Relaxed surfaces of VFe2B4 (Immm)

Miller indices refer to the conventional cell with roughly a = 2.9 Å, b = 2.9 Å, c = 12.5 Å. A slab's termination, or an adsorbate's site, needn't be the most stable one. Unless it was free, the lattice is the bulk crystal's, which may come from another functional.

A (112) slab (24 B, 12 Fe and 6 V atoms, net moment 16.4 μB), relaxed in PBEsol:
42
Lattice="4.1535 0 0 -0.0049 6.5821 0 0 0 25.2248" pbc="T T F"
B 1.069 1.446 7.346
B 0.009 5.076 7.411
Fe 3.07 1.872 7.597
B 4.136 0.146 7.68
V 2.041 5.928 7.763
B 3.064 3.916 7.944
Fe 0.987 3.384 7.993
B 3.139 0.694 9.209
Fe 1.004 1.199 9.419
B 2.082 4.453 9.366
V 0.009 5.275 9.677
Fe 3.11 2.746 9.896
B 2.075 6.084 9.924
B 1.034 3.219 10.056
B 1.061 0.102 11.229
Fe 3.137 0.564 11.352
B 0.009 3.8 11.356
V 2.087 4.617 11.63
Fe 1.056 2.101 11.875
B 0.011 5.439 11.899
B 3.132 2.549 12.038
B 3.123 6.029 13.187
B 2.09 3.138 13.326
Fe 1.045 6.476 13.35
V 0.014 3.96 13.595
Fe 3.123 1.431 13.873
B 2.092 4.777 13.869
B 1.044 1.893 13.996
B 1.067 5.359 15.169
B 0.026 2.494 15.3
Fe 3.144 5.831 15.329
V 2.092 3.303 15.548
Fe 1.102 0.797 15.805
B 0.019 4.125 15.859
B 3.12 1.301 16.016
Fe 1.114 5.193 17.231
B 3.191 4.661 17.281
B 2.123 1.85 17.545
V 0.06 2.65 17.462
Fe 3.189 0.123 17.628
B 2.092 3.502 17.814
B 1.036 0.55 17.879

A (001) slab (8 B, 4 Fe and 2 V atoms, net moment 5.1 μB), relaxed in PBEsol:
14
Lattice="2.9335 0 0 0 2.9404 0 0 0 25.4235" pbc="T T F"
Fe 1.467 0 7.333
B 0 1.47 7.708
B 1.467 1.47 8.71
V 0 0 9.593
B 1.467 1.47 10.45
B 0 1.47 11.423
Fe 1.467 0 11.9
Fe 0 1.47 13.523
B 1.467 0 14
B 0 0 14.973
V 1.467 1.47 15.831
B 0 0 16.714
B 1.467 0 17.716
Fe 0 1.47 18.091

A (015) slab (24 B, 12 Fe and 6 V atoms, net moment 18.7 μB), relaxed in PBEsol:
42
Lattice="2.9335 0 0 1.4668 9.6461 0 0 0 24.9752" pbc="T T F"
B 1.467 2.879 7.366
B 2.934 6.797 7.424
Fe 1.467 0.791 7.718
B 2.934 2.221 7.796
V 2.934 4.461 7.788
B 1.467 6.109 7.834
Fe 1.467 8.201 7.924
B 2.934 8.973 9.218
B 1.467 5.045 9.31
Fe 1.467 2.956 9.452
Fe 2.934 0.828 9.729
V 2.934 6.701 9.682
B 1.467 8.369 9.961
B 2.934 4.412 10.053
B 1.467 1.609 11.096
B 1.467 7.261 11.287
Fe 1.467 5.203 11.379
Fe 2.934 3.015 11.626
V 2.934 8.953 11.55
B 2.934 0.98 11.822
B 2.934 6.627 12.01
B 1.467 3.894 12.965
B 1.467 9.541 13.153
Fe 1.467 7.506 13.349
V 1.467 1.567 13.425
Fe 2.934 5.318 13.596
B 2.934 3.26 13.689
B 2.934 8.912 13.879
B 1.467 6.109 14.922
B 2.934 2.151 15.014
Fe 2.934 0.046 15.246
V 1.467 3.82 15.293
Fe 2.934 7.564 15.523
B 2.934 5.476 15.665
B 1.467 1.548 15.757
Fe 2.934 2.32 17.052
B 2.934 4.412 17.141
V 1.467 6.059 17.187
B 1.467 8.3 17.179
Fe 1.467 0.084 17.257
B 1.467 3.724 17.551
B 2.934 7.642 17.609

A (114) slab (24 B, 12 Fe and 6 V atoms, net moment 14.7 μB), relaxed in PBEsol:
42
Lattice="4.1535 0 0 2.067 7.5008 0 0 0 24.164" pbc="T T F"
B 4.167 4.444 7.281
Fe 0.989 2.702 7.53
B 3.091 3.194 7.569
V 2.058 5.173 7.835
B 5.251 7.314 7.934
B 4.148 5.978 7.968
Fe 1.027 0.169 8.294
Fe 3.144 1.584 8.936
B 2.096 3.345 9.026
B 1.063 1.949 9.371
V 4.16 4.075 9.528
B 3.139 6.132 9.596
Fe 5.16 6.566 9.885
B 2.079 4.79 9.968
B 4.148 2.177 10.724
Fe 1.031 0.378 10.827
B 3.106 0.81 11.036
V 2.088 2.894 11.22
B 5.199 5.013 11.361
B 4.164 3.618 11.697
Fe 3.118 5.393 11.651
B 2.091 1.034 12.467
Fe 5.204 6.76 12.513
B 3.123 7.139 12.803
V 4.167 1.758 12.944
B 3.149 3.842 13.128
Fe 5.224 4.274 13.337
B 2.106 2.475 13.44
B 2.089 7.363 14.196
Fe 3.161 5.587 14.279
V 2.094 0.577 14.636
B 5.183 6.021 14.568
B 1.038 2.703 14.793
B 4.158 1.307 15.139
Fe 3.111 3.068 15.228
Fe 5.227 4.483 15.87
B 3.07 4.839 16.23
B 4.174 6.175 16.196
V 2.11 6.98 16.329
B 3.164 1.458 16.595
Fe 1.112 1.95 16.634
B 2.087 0.208 16.883

A (110) slab (40 B, 20 Fe and 10 V atoms, net moment 27.8 μB), relaxed in PBEsol:
70
Lattice="4.1535 0 0 0 12.4918 0 0 0 24.9436" pbc="T T F"
B 0.011 5.418 7.305
B 0.011 7.074 7.305
V 2.053 6.246 7.447
B 3.078 4.446 8.159
B 3.078 8.046 8.159
B 1.077 1.925 8.357
Fe 0.998 3.963 8.392
Fe 0.998 8.529 8.392
B 1.077 10.566 8.357
Fe 3.065 2.407 8.458
Fe 3.065 10.085 8.458
B 4.147 0.849 9.148
B 4.147 11.643 9.148
V 2.045 0 9.336
B 2.096 5.383 9.39
V 0.014 6.246 9.44
B 2.096 7.109 9.39
B 3.139 1.779 10.359
Fe 1.017 2.325 10.422
Fe 3.128 3.927 10.388
B 1.044 4.426 10.419
B 1.044 8.066 10.419
Fe 3.128 8.565 10.388
Fe 1.017 10.166 10.422
B 3.139 10.713 10.359
V 0.013 0 11.376
B 2.074 0.856 11.39
B 2.074 11.636 11.39
B 0.018 5.384 11.481
V 2.102 6.246 11.471
B 0.018 7.108 11.481
Fe 3.129 2.308 12.422
Fe 3.129 10.184 12.422
B 1.058 1.831 12.459
Fe 1.048 3.938 12.522
B 3.119 4.415 12.485
B 3.119 8.077 12.485
Fe 1.048 8.554 12.522
B 1.058 10.661 12.459
V 2.076 0 13.472
B 0.006 0.862 13.462
B 0.006 11.63 13.462
B 2.104 5.39 13.554
V 0.012 6.246 13.568
B 2.104 7.102 13.554
B 3.134 1.82 14.525
Fe 3.161 3.92 14.522
Fe 3.161 8.571 14.522
B 3.134 10.672 14.525
Fe 1.049 2.319 14.556
B 1.039 4.467 14.585
B 1.039 8.025 14.585
Fe 1.049 10.173 14.556
V 0.01 0 15.504
B 2.082 0.863 15.554
V 2.133 6.246 15.608
B 2.082 11.629 15.554
B 0.031 5.397 15.795
B 0.031 7.095 15.795
Fe 1.112 3.839 16.485
Fe 1.112 8.653 16.485
Fe 3.18 2.283 16.552
B 3.1 4.321 16.586
B 3.1 8.171 16.586
Fe 3.18 10.209 16.552
B 1.1 1.8 16.785
B 1.1 10.692 16.785
V 2.125 0 17.497
B 0.013 0.828 17.639
B 0.013 11.664 17.639

A (110) slab (20 B, 10 Fe and 5 V atoms, net moment 13.2 μB), relaxed in PBEsol with the first 14 atoms held:
35
Lattice="4.1535 0 0 -2.0767 6.2459 0 0 0 23.9053" pbc="T T F"
B 3.122 1.837 10.395
Fe 1.046 2.309 10.395
Fe -1.031 3.937 10.395
B 1.046 4.409 10.395
V 0.01 0 11.433
B 2.086 0.865 11.433
B 0.01 5.381 11.433
B 1.051 1.837 12.472
Fe 3.127 2.309 12.472
Fe 1.051 3.937 12.472
B -1.026 4.409 12.472
V 2.091 0 13.51
B 0.015 0.865 13.51
B 2.091 5.381 13.51
B 2.051 0.83 7.301
B -0.025 5.416 7.301
V 4.107 0 7.436
B 0.983 1.849 8.157
B -1.093 4.397 8.157
Fe 3.045 2.291 8.374
Fe 0.968 3.955 8.374
V 2.079 0 9.41
B 0.013 0.871 9.365
B 2.089 5.374 9.365
Fe 1.088 2.319 14.512
Fe -0.988 3.927 14.512
B 3.121 1.789 14.553
B 1.044 4.457 14.553
V 0.058 0 15.568
B 2.112 0.842 15.749
B 0.035 5.404 15.749
Fe 3.186 2.377 16.468
Fe 1.109 3.869 16.468
B 1.015 1.856 16.591
B -1.062 4.39 16.591

A (116) slab (32 B, 16 Fe and 8 V atoms, net moment 21.7 μB), relaxed in PBEsol:
56
Lattice="4.1535 0 0 -0.0146 8.8219 0 0 0 26.6429" pbc="T T F"
Fe 0.977 7.935 7.479
B 0.006 0.825 7.567
B 3.083 8.338 7.582
V 2.055 1.436 8.253
B 4.146 2.193 8.538
B 1.102 3.502 8.755
Fe 3.148 6.522 8.757
B 1.059 6.809 9.098
B 2.099 8.236 9.066
Fe 3.098 3.809 9.163
V 0.023 0.043 9.703
Fe 1.048 5.009 10.129
B 3.142 2.046 10.15
B 2.092 0.653 10.27
Fe 1.008 2.402 10.529
B 3.116 5.367 10.543
B 0.01 6.768 10.504
V 2.085 7.379 11.127
B 1.068 0.592 11.694
Fe 3.114 3.524 11.698
B 0.014 7.988 11.733
Fe 3.144 0.928 12.02
B 1.036 3.891 12.008
B 2.079 5.296 11.957
V 0.007 5.905 12.585
Fe 1.063 2.088 13.147
B 3.117 7.944 13.141
B 2.084 6.516 13.194
B 0.017 3.839 13.449
B 3.138 2.412 13.502
Fe 1.038 8.267 13.496
V 2.094 4.451 14.058
Fe 3.125 0.605 14.623
B 1.065 6.464 14.635
B 0.022 5.059 14.686
B 1.048 0.941 14.949
B 2.087 2.367 14.909
Fe 3.14 6.831 14.945
V 0.016 2.976 15.516
B 2.091 3.587 16.138
B 3.138 4.989 16.1
Fe 1.093 7.953 16.114
B 0.024 0.881 16.373
Fe 1.053 5.347 16.513
B 3.113 8.309 16.493
V 2.092 1.49 16.94
B 1.042 3.547 17.545
Fe 3.156 6.547 17.48
B 0.002 2.119 17.577
Fe 3.106 3.833 17.886
B 0.999 6.853 17.888
B 2.108 8.163 18.105
V 0.06 0.097 18.39
B 2.11 0.708 19.076
B 3.172 2.017 19.06
Fe 1.125 2.421 19.164

A (118) slab (36 B, 18 Fe and 9 V atoms, net moment 24.4 μB), relaxed in PBEsol:
63
Lattice="4.1535 0 0 2.0573 10.3931 0 0 0 26.987" pbc="T T F"
Fe 5.129 6.901 7.491
B 3.082 7.292 7.648
B 4.147 8.588 7.81
Fe 3.141 5.362 8.588
V 2.041 9.1 8.574
B 5.22 5.523 8.913
B 4.134 9.809 8.963
B 2.091 6.984 9.102
B 3.183 0.687 9.358
Fe 1.027 0.931 9.803
Fe 1.056 3.624 9.796
V 4.164 7.517 9.818
B 3.118 3.939 10.133
B 4.171 5.324 10.317
B 2.076 8.042 10.462
B 3.127 9.439 10.534
Fe 3.134 1.988 10.931
V 2.093 5.852 11.026
Fe 5.146 9.741 10.96
B 1.049 2.267 11.404
B 2.097 3.667 11.545
B 4.172 6.367 11.704
B 5.21 7.782 11.863
Fe 3.133 8.073 12.229
Fe 1.038 0.295 12.27
V 4.164 4.183 12.252
B 3.116 0.614 12.631
B 4.161 2.012 12.789
B 2.09 4.7 12.941
B 3.118 6.121 13.088
V 2.091 2.528 13.494
Fe 5.19 6.387 13.487
Fe 5.203 9.061 13.5
B 3.122 9.327 13.899
B 2.092 0.355 14.046
B 4.175 3.043 14.198
B 1.067 4.441 14.356
V 4.172 0.872 14.735
Fe 3.145 4.76 14.717
Fe 3.107 7.376 14.758
B 5.184 7.666 15.124
B 2.068 9.081 15.283
B 2.086 1.388 15.442
B 3.134 2.788 15.584
Fe 5.247 5.707 16.028
V 4.147 9.596 15.961
Fe 1.049 3.067 16.056
B 3.112 6.009 16.453
B 4.164 7.406 16.526
B 2.069 10.124 16.67
B 1.065 1.116 16.854
Fe 3.127 1.431 17.191
Fe 3.156 4.124 17.184
V 2.076 7.931 17.169
B 1 4.368 17.629
B 4.149 8.464 17.885
B 2.106 5.639 18.025
B 5.173 9.925 18.074
V 4.199 6.349 18.413
Fe 3.099 10.087 18.399
B 2.093 6.86 19.177
B 3.157 8.156 19.339
Fe 5.264 8.547 19.497

A (1 1 10) slab (40 B, 20 Fe and 10 V atoms, net moment 26.7 μB), relaxed in PBEsol:
70
Lattice="4.1535 0 0 -0.0243 12.1174 0 0 0 27.0805" pbc="T T F"
Fe 0.98 6.054 7.487
B 3.086 6.421 7.685
B -0.003 7.697 7.975
Fe 3.133 4.401 8.435
B 1.061 4.552 8.769
V 2.043 8.129 8.786
B 2.092 5.973 9.099
B -0.018 8.8 9.243
Fe 1.057 2.605 9.486
B 3.13 2.809 9.805
B 1.089 10.026 9.766
V 0.01 6.43 9.865
B 0.012 4.204 10.149
Fe 3.087 10.224 10.233
Fe 3.141 0.803 10.51
B 2.076 6.891 10.558
B 3.128 8.274 10.77
B 1.051 1.059 10.886
V 2.093 4.657 10.904
B 2.105 2.427 11.198
Fe 0.993 8.533 11.222
Fe 1.038 11.171 11.457
B 0.017 5.101 11.629
B 1.057 6.492 11.925
V 0.021 2.876 11.959
B 3.107 11.397 11.962
B 0.025 0.658 12.262
Fe 3.134 6.746 12.319
Fe 3.093 9.345 12.617
B 2.095 3.318 12.691
V 2.096 1.102 13.016
B 3.12 4.716 12.979
B 1.016 9.625 13.011
B 2.058 11 13.309
Fe 1.038 4.94 13.404
Fe 1.049 7.598 13.677
B 0.029 1.538 13.771
B 1.071 2.913 14.07
B 3.12 7.822 14.101
V -0.01 11.436 14.064
B -0.008 9.22 14.39
Fe 3.147 3.193 14.463
Fe 3.106 5.792 14.762
B 2.061 11.88 14.819
B 3.133 1.141 15.119
V 2.066 9.662 15.121
B 1.03 6.046 15.155
B 2.07 7.437 15.452
Fe 1.048 1.367 15.624
Fe 1.093 4.005 15.858
B -0.018 10.111 15.883
V -0.007 7.881 16.176
B 1.035 11.479 16.194
B 3.112 4.264 16.31
B 0.01 5.647 16.522
Fe 3.099 11.735 16.571
Fe 3.153 2.314 16.848
B 2.075 8.334 16.932
V 2.077 6.108 17.215
B 0.998 2.512 17.315
B 3.11 9.729 17.275
Fe 1.03 9.933 17.594
B 2.104 3.738 17.838
B -0.006 6.565 17.981
V 0.043 4.409 18.295
B 1.026 7.986 18.312
Fe 3.107 8.137 18.645
B 2.089 4.841 19.105
B 3.154 6.117 19.395
Fe 1.107 6.484 19.594

A (017) slab (28 B, 14 Fe and 7 V atoms, net moment 20.8 μB), relaxed in PBEsol:
49
Lattice="2.9335 0 0 1.4668 12.0384 0 0 0 25.3284" pbc="T T F"
B 2.934 9.794 7.432
Fe 1.467 11.201 7.754
B 1.467 9.162 7.936
B 1.467 5.914 7.981
V 2.934 7.542 8.158
B 2.934 5.332 8.523
Fe 1.467 3.914 8.636
B 1.467 0.243 8.83
Fe 2.934 1.75 9.19
B 1.467 8.36 9.569
V 2.934 10.061 9.678
B 1.467 11.772 9.671
Fe 1.467 6.32 10.027
B 1.467 2.705 10.337
B 2.934 7.851 10.4
Fe 2.934 4.257 10.634
V 1.467 0.525 11.174
B 2.934 2.229 11.17
B 1.467 10.865 11.159
Fe 1.467 8.843 11.585
B 1.467 5.247 11.857
B 2.934 10.349 11.975
Fe 2.934 6.72 12.161
B 2.934 1.35 12.655
V 1.467 3.044 12.664
B 2.934 4.737 12.673
Fe 1.467 11.406 13.167
B 1.467 7.777 13.353
B 1.467 0.841 13.471
Fe 2.934 9.283 13.743
B 2.934 3.858 14.158
V 1.467 5.562 14.155
B 2.934 7.261 14.169
Fe 2.934 1.83 14.694
B 1.467 10.275 14.929
B 1.467 3.382 14.991
Fe 2.934 11.805 15.302
B 2.934 6.354 15.658
V 1.467 8.064 15.651
B 2.934 9.765 15.759
Fe 2.934 4.337 16.139
B 1.467 5.845 16.499
Fe 1.467 2.173 16.692
B 2.934 0.755 16.805
V 1.467 10.584 17.17
B 1.467 0.173 17.347
B 2.934 8.964 17.392
Fe 2.934 6.925 17.574
B 1.467 8.331 17.897

A (014) slab (40 B, 20 Fe and 10 V atoms, net moment 31.8 μB), relaxed in PBEsol:
70
Lattice="2.9335 0 0 0 17.1574 0 0 0 25.3098" pbc="T T F"
B 1.467 0.521 7.313
Fe 1.467 15.592 7.522
B 0 16.969 7.633
B 0 4.379 7.812
V 0 2.029 7.911
B 1.467 3.65 8.141
B 0 10.034 8.386
Fe 1.467 5.712 8.472
Fe 0 7.929 8.515
B 1.467 13.874 8.737
B 1.467 9.336 8.75
V 1.467 11.553 8.98
B 0 13.167 9.234
Fe 1.467 0.341 9.402
Fe 0 15.268 9.402
B 1.467 2.423 9.486
B 0 6.327 9.847
V 0 4.021 10.044
B 0 1.701 10.149
B 1.467 5.645 10.513
Fe 1.467 7.758 10.523
Fe 0 9.879 10.472
B 0 11.972 10.566
B 1.467 15.935 10.839
V 1.467 13.605 11.024
B 1.467 11.263 11.232
Fe 0 0.125 11.542
B 0 15.23 11.489
Fe 1.467 2.336 11.554
B 1.467 4.393 11.697
B 0 8.386 11.977
V 0 6.047 12.156
B 0 3.681 12.342
B 1.467 7.681 12.625
Fe 1.467 9.733 12.65
Fe 0 11.948 12.66
B 0 14 12.685
B 1.467 0.842 12.968
V 1.467 15.633 13.154
B 1.467 13.294 13.333
B 0 0.13 13.613
Fe 0 2.187 13.756
Fe 1.467 4.398 13.768
B 1.467 6.451 13.821
B 0 10.417 14.078
V 0 8.075 14.286
B 0 5.746 14.471
B 1.467 9.708 14.744
Fe 1.467 11.801 14.838
Fe 0 13.922 14.787
B 0 16.035 14.797
B 1.467 2.822 15.161
V 1.467 0.502 15.266
B 1.467 15.353 15.462
B 0 2.1 15.824
Fe 0 4.182 15.908
Fe 1.467 6.413 15.908
B 1.467 8.514 16.076
V 0 10.127 16.33
B 0 7.806 16.573
B 0 12.344 16.56
Fe 1.467 13.751 16.794
Fe 0 15.968 16.837
B 1.467 11.646 16.924
B 0 0.873 17.169
V 1.467 2.494 17.399
B 1.467 0.144 17.498
B 1.467 4.711 17.677
Fe 0 6.088 17.787
B 0 4.002 17.997

A (123) slab (36 B, 18 Fe and 9 V atoms, net moment 24.2 μB), relaxed in PBEsol with the first 24 atoms held:
63
Lattice="6.5821 0 0 -0.6506 6.5303 0 0 0 25.7723" pbc="T T F"
Fe 2.754 2.248 10.904
Fe 1.207 0.114 11.04
V 5.272 1.181 10.972
B 3.799 5.65 11.338
B 0.107 4.62 11.525
B 3.2 0.313 11.672
B 5.44 5.813 11.859
V 4.618 3.751 12.225
Fe 2.1 4.818 12.157
Fe 0.554 2.685 12.294
B 3.796 1.69 12.592
B 0.104 0.66 12.778
B 2.547 2.883 12.926
B 5.437 1.853 13.112
Fe 2.097 0.859 13.41
Fe -0.1 5.255 13.547
V 3.964 6.322 13.479
B 3.142 4.26 13.845
B 6.033 3.23 14.032
B 1.893 5.454 14.179
B 4.783 4.424 14.366
V 3.961 2.362 14.732
Fe 1.443 3.429 14.664
Fe -0.103 1.295 14.8
Fe 1.963 5.306 7.493
B 5.034 4.34 7.702
B 1.413 3.351 7.872
B 0.131 4.547 7.988
B 3.904 5.548 8.028
Fe 3.387 3.592 8.478
V 5.924 2.592 8.555
B 5.098 0.507 8.713
Fe 1.871 1.531 8.665
B 0.692 6.012 8.875
B 3.915 1.7 9.067
B 0.135 0.667 9.24
Fe 2.737 6.268 9.64
V 5.29 5.164 9.73
Fe 1.2 4.12 9.81
B 4.461 3.065 10.103
B 0.726 2.025 10.268
B 3.209 4.28 10.419
B 6.093 3.246 10.612
B 3.141 0.291 15.101
B 5.368 5.789 15.278
B 1.904 1.496 15.44
B 4.777 0.469 15.604
Fe 0.794 5.957 15.888
V 3.312 4.927 15.952
Fe 5.813 3.817 16.097
B 2.518 2.874 16.373
B 5.349 1.808 16.62
B 1.275 4.08 16.719
B 4.171 2.99 17.042
Fe 0.802 2.005 17.1
V 3.303 0.954 17.164
Fe 5.207 6.415 17.235
B 4.627 4.458 17.831
B 1.216 0.176 17.875
B 1.866 5.57 17.859
B 3.51 5.664 18.106
Fe 0.081 4.718 18.183
V 2.656 3.662 18.347

A (019) slab (36 B, 18 Fe and 9 V atoms, net moment 26.2 μB), relaxed in PBEsol:
63
Lattice="2.9335 0 0 1.4668 14.6318 0 0 0 26.6684" pbc="T T F"
B 2.934 12.811 7.421
Fe 1.467 14.245 7.6
B 1.467 12.236 7.99
B 1.467 9.015 8.377
V 2.934 10.651 8.381
B 1.467 0.803 8.549
Fe 2.934 2.296 8.806
B 2.934 8.49 8.97
Fe 1.467 7.097 9.239
B 2.934 0.375 9.447
V 2.934 13.313 9.629
B 1.467 11.608 9.699
B 1.467 3.459 9.775
Fe 2.934 4.996 9.999
Fe 1.467 9.627 10.374
B 2.934 11.185 10.578
B 2.934 3.043 10.674
V 1.467 1.335 10.858
B 1.467 14.264 11.007
B 1.467 6.066 11.052
Fe 2.934 7.64 11.192
Fe 1.467 12.297 11.655
B 2.934 5.677 11.927
B 2.934 13.838 11.873
V 1.467 3.982 12.093
B 2.934 2.297 12.255
B 1.467 8.75 12.31
Fe 2.934 10.253 12.459
Fe 2.934 0.349 12.927
B 1.467 1.876 13.132
B 2.934 8.33 13.175
V 1.467 6.64 13.334
B 2.934 4.951 13.494
B 1.467 11.404 13.536
Fe 2.934 12.932 13.742
Fe 2.934 3.028 14.209
B 1.467 4.53 14.358
B 2.934 10.984 14.413
V 1.467 9.299 14.575
B 2.934 7.604 14.742
B 1.467 14.075 14.796
Fe 1.467 0.984 15.014
Fe 2.934 5.64 15.476
B 1.467 7.215 15.616
B 2.934 13.649 15.661
V 1.467 11.946 15.811
B 2.934 10.238 15.995
B 2.934 2.095 16.09
Fe 1.467 3.654 16.294
Fe 2.934 8.285 16.67
B 1.467 9.821 16.894
B 1.467 1.673 16.969
V 1.467 14.6 17.04
B 2.934 12.906 17.222
Fe 1.467 6.184 17.429
B 2.934 4.791 17.698
Fe 2.934 10.985 17.863
B 1.467 12.477 18.119
V 2.934 2.63 18.287
B 1.467 4.266 18.291
B 1.467 1.044 18.678
Fe 2.934 13.668 19.068
B 2.934 0.469 19.247

A (0 1 11) slab (40 B, 20 Fe and 10 V atoms, net moment 29.3 μB), relaxed in PBEsol:
70
Lattice="2.9335 0 0 1.4668 17.3363 0 0 0 26.4619" pbc="T T F"
B 2.934 15.823 7.417
Fe 1.467 17.265 7.497
B 1.467 15.291 8.026
B 1.467 1.184 8.356
Fe 2.934 2.689 8.512
V 2.934 13.736 8.529
B 1.467 12.104 8.638
B 2.934 0.822 9.283
B 2.934 11.619 9.263
B 1.467 3.921 9.383
Fe 2.934 5.426 9.547
Fe 1.467 10.251 9.641
V 2.934 16.48 9.582
B 1.467 14.785 9.774
B 2.934 3.562 10.322
B 1.467 6.661 10.425
Fe 2.934 8.211 10.548
V 1.467 1.88 10.626
Fe 1.467 12.852 10.588
B 2.934 14.427 10.68
B 2.934 0.193 10.892
B 2.934 6.314 11.353
B 1.467 9.359 11.523
Fe 2.934 10.943 11.543
V 1.467 4.622 11.658
Fe 1.467 15.612 11.675
B 2.934 17.166 11.784
B 2.934 2.945 11.95
B 2.934 9.031 12.422
B 1.467 12.114 12.593
Fe 2.934 13.625 12.616
V 1.467 7.351 12.716
Fe 2.934 1.046 12.755
B 1.467 2.589 12.851
B 2.934 5.685 12.976
B 2.934 11.758 13.486
B 1.467 14.854 13.611
V 1.467 10.092 13.746
Fe 2.934 16.397 13.707
Fe 2.934 3.817 13.846
B 1.467 5.328 13.869
B 2.934 8.412 14.04
B 2.934 14.497 14.512
B 2.934 0.277 14.678
Fe 1.467 1.831 14.787
V 1.467 12.821 14.804
Fe 2.934 6.5 14.919
B 1.467 8.084 14.939
B 2.934 11.129 15.109
B 2.934 17.25 15.57
B 2.934 3.016 15.782
V 1.467 15.563 15.836
Fe 1.467 4.59 15.873
Fe 2.934 9.232 15.914
B 1.467 10.782 16.037
B 2.934 13.88 16.14
B 1.467 2.657 16.688
Fe 1.467 7.191 16.821
V 2.934 0.962 16.88
Fe 2.934 12.017 16.915
B 1.467 13.522 17.079
B 2.934 5.824 17.199
B 2.934 16.621 17.179
B 1.467 5.339 17.824
V 2.934 3.707 17.932
Fe 2.934 14.754 17.95
B 1.467 16.259 18.106
B 1.467 2.152 18.435
Fe 1.467 0.178 18.965
B 2.934 1.619 19.045

A (013) slab (20 B, 10 Fe and 5 V atoms, net moment 15.2 μB), relaxed in PBEsol:
35
Lattice="2.9335 0 0 1.4668 7.6462 0 0 0 26.3077" pbc="T T F"
Fe 2.934 5.814 7.547
B 1.467 0.256 7.631
B 1.467 7.153 7.861
V 2.934 1.659 8.43
B 2.934 3.98 8.533
B 1.467 3.214 8.918
Fe 1.467 5.262 9.394
Fe 2.934 7.434 9.677
B 1.467 1.84 10.05
B 2.934 1.04 10.605
V 2.934 3.382 10.758
B 2.934 5.706 10.91
B 1.467 4.917 11.457
Fe 1.467 6.953 11.781
Fe 1.467 1.501 12.08
B 1.467 3.52 12.47
B 2.934 2.725 13.025
V 2.934 5.088 13.154
B 2.934 7.452 13.283
B 1.467 6.657 13.838
Fe 2.934 1.03 14.228
Fe 1.467 3.223 14.527
B 1.467 5.259 14.851
B 2.934 4.47 15.398
V 2.934 6.795 15.549
B 1.467 1.49 15.702
B 2.934 0.691 16.258
Fe 2.934 2.743 16.631
Fe 1.467 4.915 16.914
B 1.467 6.963 17.39
B 2.934 6.197 17.774
V 1.467 0.871 17.878
B 1.467 3.024 18.447
B 2.934 2.275 18.677
Fe 2.934 4.362 18.761

A (127) slab (40 B, 20 Fe and 10 V atoms, net moment 28.6 μB), relaxed in PBEsol:
70
Lattice="6.5626 0 0 -0.6649 7.7572 0 0 0 24.5211" pbc="T T F"
B 2.07 0.286 7.465
Fe 1.373 2.239 7.496
B 5.275 5.833 7.512
B 3.334 1.427 7.571
B 3.993 4.805 7.559
V 3.279 6.982 7.635
Fe 5.846 3.896 7.857
B 0.665 0.634 8.415
Fe 5.23 1.446 8.399
B 2.575 5.129 8.41
B 5.258 7.277 8.365
B 1.279 4.024 8.48
V 0.654 6.216 8.553
Fe 3.324 3.192 8.682
Fe 2.629 0.696 9.45
B 5.238 3.178 9.624
B 2.622 6.483 9.6
B 3.957 7.647 9.64
B 0.005 4.353 9.662
V 4.58 5.431 9.675
Fe 0.638 2.383 9.8
Fe -0.653 7.7 10.385
B 2.624 2.398 10.636
B 3.919 3.567 10.677
V 1.961 4.641 10.665
B -0.005 5.752 10.657
B 1.309 6.904 10.697
Fe 4.6 1.612 10.882
Fe 3.26 6.884 11.537
B 0.009 1.605 11.702
B 1.317 2.775 11.749
V 5.912 3.863 11.744
B 3.939 4.947 11.724
B 5.252 6.131 11.76
Fe 1.962 0.836 11.951
Fe 0.673 6.105 12.57
B 3.946 0.809 12.761
B 5.258 1.993 12.797
V 3.285 3.078 12.777
B 1.318 4.165 12.772
B 2.625 5.336 12.819
Fe 5.938 0.057 12.985
Fe 4.597 5.329 13.639
B 1.326 0.036 13.824
B 5.279 3.373 13.844
B 2.64 1.188 13.865
V 0.674 2.3 13.856
B 0.01 4.542 13.885
Fe 2.623 6.998 14.136
Fe 1.997 4.558 14.721
V 4.617 1.51 14.846
B 0.013 0.457 14.921
B 2.63 2.587 14.859
B 3.959 3.762 14.897
B 4.576 7.05 14.881
Fe 0.006 6.245 15.071
Fe 5.873 3.749 15.839
V 1.981 0.724 15.968
B 1.356 2.916 16.041
B 0.06 1.812 16.111
Fe 3.967 5.494 16.122
B 1.97 6.307 16.106
B 3.275 7.421 16.156
Fe 3.352 3.044 16.664
V 5.253 7.716 16.886
B 3.923 1.108 17.009
B 5.205 2.135 16.962
Fe 1.262 4.702 17.025
B 5.864 5.514 16.95
B 0.565 6.654 17.056
